Relaxed crystal structures

ZnTe (Cmcm), relaxed in r2SCAN+rVV10:
{"group": "Cmcm", "cell": {"a": 5.451, "b": 6.571, "c": 5.425}, "sites": [["Zn", "4c", 0, 0.1385, 0.25], ["Te", "4c", 0, 0.7305, 0.25]]}

ZrZn (Pm-3m), relaxed in r2SCAN+rVV10:
{"group": "Pm-3m", "cell": {"a": 3.312}, "sites": [["Zr", "1a", 0, 0, 0], ["Zn", "1b", 0.5, 0.5, 0.5]]}

CaZn (Cmcm), relaxed in r2SCAN+rVV10:
{"group": "Cmcm", "cell": {"a": 4.184, "b": 11.201, "c": 4.396}, "sites": [["Ca", "4c", 0, 0.1457, 0.25], ["Zn", "4c", 0, 0.4389, 0.25]]}

RhZn (Pm-3m), relaxed in r2SCAN+rVV10:
{"group": "Pm-3m", "cell": {"a": 2.974}, "sites": [["Rh", "1a", 0, 0, 0], ["Zn", "1b", 0.5, 0.5, 0.5]]}

TiZn (Pm-3m), relaxed in r2SCAN+rVV10:
{"group": "Pm-3m", "cell": {"a": 3.111}, "sites": [["Ti", "1a", 0, 0, 0], ["Zn", "1b", 0.5, 0.5, 0.5]]}

TiZn (P4/mmm), relaxed in LDA:
{"group": "P4/mmm", "cell": {"a": 2.762, "c": 3.745}, "sites": [["Ti", "1a", 0, 0, 0], ["Zn", "1d", 0.5, 0.5, 0.5]]}

CaZn (Pnma), relaxed in r2SCAN+rVV10:
{"group": "Pnma", "cell": {"a": 8.062, "b": 4.358, "c": 5.908}, "sites": [["Ca", "4c", 0.1785, 0.25, 0.1155], ["Zn", "4c", 0.0284, 0.25, 0.6048]]}

NbZn (Pm-3m), relaxed in r2SCAN:
{"group": "Pm-3m", "cell": {"a": 3.172}, "sites": [["Nb", "1a", 0, 0, 0], ["Zn", "1b", 0.5, 0.5, 0.5]]}

NbZn (R-3m), relaxed in r2SCAN+rVV10:
{"group": "R-3m", "cell": {"a": 5.042, "c": 42.255}, "sites": [["Zn", "3a", 0, 0, 0], ["Zn", "9d", 0.5, 0, 0.5], ["Zn", "18h", 0.4975, 0.5025, 0.3817], ["Nb", "6c", 0, 0, 0.3447], ["Nb", "6c", 0, 0, 0.4111], ["Nb", "6c", 0, 0, 0.4678], ["Nb", "6c", 0, 0, 0.107], ["Nb", "6c", 0, 0, 0.2253]]}

ZrZn (R-3m), relaxed in r2SCAN+rVV10:
{"group": "R-3m", "cell": {"a": 5.254, "c": 45.078}, "sites": [["Zn", "3a", 0, 0, 0], ["Zn", "9d", 0.5, 0, 0.5], ["Zn", "18h", 0.498, 0.502, 0.3805], ["Zr", "6c", 0, 0, 0.3437], ["Zr", "6c", 0, 0, 0.4095], ["Zr", "6c", 0, 0, 0.4693], ["Zr", "6c", 0, 0, 0.1063], ["Zr", "6c", 0, 0, 0.2262]]}
